Relaxed surfaces of TlS (Fm-3m)

Miller indices refer to the conventional cell with roughly a = 5.8 Å. A slab's termination, or an adsorbate's site, needn't be the most stable one. Unless it was free, the lattice is the bulk crystal's, which may come from another functional.

A (111) slab (10 S and 10 Tl atoms), relaxed in PBEsol with the first 10 atoms held:
20
Lattice="4.0471 0 0 0 7.0098 0 0 0 30.9222" pbc="T T F"
S 0 0 12.157
S 2.024 3.505 12.157
Tl 2.024 1.168 13.809
Tl 0 4.673 13.809
S 0 2.337 15.461
S 2.024 5.841 15.461
Tl 0 0 17.113
Tl 2.024 3.505 17.113
S 2.024 1.168 18.766
S 0 4.673 18.766
Tl 0 6.97 7.269
S 2.024 1.072 9.033
S 0 4.738 9.116
Tl 0 2.353 10.499
Tl 2.024 5.81 10.513
Tl 0 2.32 20.423
Tl 2.024 5.873 20.409
S 0 6.945 21.806
S 2.024 3.601 21.89
Tl 0 4.713 23.653

A (111) slab (5 S and 5 Tl atoms), relaxed in PBEsol with the first 4 atoms held:
10
Lattice="4.0471 0 0 -2.0235 3.5049 0 0 0 29.2699" pbc="T T F"
S 0 0 12.157
Tl 2.024 1.168 13.809
S 0 2.337 15.461
Tl 0 0 17.113
Tl 0 0 7.089
S 2.024 1.168 8.765
Tl 0 2.337 10.49
S 2.024 1.168 18.66
Tl 0 2.337 20.483
S 0 0 21.672

A (100) slab (5 S and 5 Tl atoms), relaxed in PBEsol:
10
Lattice="4.0471 0 0 0 4.0471 0 0 0 25.8469" pbc="T T F"
S 2.024 2.024 7.045
Tl 0 0 7.138
Tl 2.024 2.024 9.949
S 0 0 9.991
Tl 0 0 12.923
S 2.024 2.024 12.923
S 0 0 15.856
Tl 2.024 2.024 15.898
Tl 0 0 18.709
S 2.024 2.024 18.802

A (331) slab (24 S and 24 Tl atoms), relaxed in PBEsol with the first 22 atoms held:
48
Lattice="8.0942 0 0 2.0235 8.8204 0 0 0 30.1566" pbc="T T F"
S 2.024 6.963 11.796
S 6.071 6.963 11.796
Tl 2.024 4.178 12.452
Tl 6.071 4.178 12.452
S 2.024 1.393 13.109
S 6.071 1.393 13.109
Tl 4.047 7.428 13.765
Tl 8.094 7.428 13.765
S 4.047 4.642 14.422
S 8.094 4.642 14.422
Tl 4.047 1.857 15.078
Tl 8.094 1.857 15.078
S 2.024 7.892 15.735
S 6.071 7.892 15.735
Tl 2.024 5.107 16.391
Tl 6.071 5.107 16.391
S 2.024 2.321 17.048
S 6.071 2.321 17.048
Tl 4.047 8.356 17.704
Tl 8.094 8.356 17.704
S 4.047 5.571 18.361
S 8.094 5.571 18.361
Tl 8.078 0.088 7.259
S 2.012 6.208 8.146
S 6.07 6.203 8.175
Tl 2.006 3.294 8.332
Tl 6.11 3.378 8.339
S 1.947 0.415 9.444
S 6.14 0.415 9.449
Tl 4.064 6.557 9.766
Tl 8.065 6.579 9.774
S 4.029 3.701 10.499
S 8.118 3.704 10.546
Tl 4.043 0.972 11.098
Tl 8.094 0.976 11.165
Tl 4.048 2.737 18.992
Tl 8.098 2.742 19.059
S 4.023 0.01 19.611
S 0.018 0.013 19.657
Tl 2.006 5.978 20.391
Tl 6.099 5.955 20.382
S 2.1 3.299 20.712
S 6.001 3.299 20.707
Tl 6.032 0.335 21.818
Tl 2.041 0.419 21.824
S 4.059 6.326 22.01
S 8.095 6.332 21.982
Tl 4.063 3.626 22.897

A (210) slab (24 S and 24 Tl atoms), relaxed in PBEsol:
48
Lattice="5.7234 0 0 0 12.798 0 0 0 29.7576" pbc="T T F"
Tl 0 12.735 6.934
S 2.862 12.296 7.665
Tl 0 9.096 8.093
Tl 2.862 2.103 8.651
S 0 2.309 8.667
S 2.862 8.629 8.88
Tl 0 5.267 9.034
Tl 2.862 11.084 9.853
S 2.862 4.87 10.03
S 0 11.32 10.047
Tl 2.862 7.306 11.03
Tl 0 1.154 11.088
S 0 7.555 11.185
S 2.862 1.14 11.301
Tl 0 10.021 12.328
Tl 2.862 3.725 12.36
S 2.862 10.202 12.373
S 0 3.708 12.482
Tl 0 6.287 13.557
S 2.862 6.381 13.585
S 0 12.744 13.646
Tl 2.862 12.732 13.68
Tl 0 2.561 14.9
S 2.862 2.563 14.907
S 0 8.955 14.85
Tl 2.862 8.957 14.858
Tl 0 11.584 16.077
S 2.862 11.572 16.111
S 0 5.137 16.173
Tl 2.862 5.231 16.201
S 2.862 7.81 17.275
S 0 1.316 17.384
Tl 2.862 1.498 17.429
Tl 0 7.793 17.398
S 0 10.379 18.457
S 2.862 3.964 18.573
Tl 0 4.212 18.728
Tl 2.862 10.364 18.67
S 2.862 0.198 19.711
S 0 6.648 19.728
Tl 0 0.434 19.905
Tl 2.862 6.251 20.724
S 0 2.889 20.878
S 2.862 9.209 21.091
Tl 0 9.416 21.107
Tl 2.862 2.423 21.665
S 0 12.02 22.093
Tl 2.862 11.582 22.823
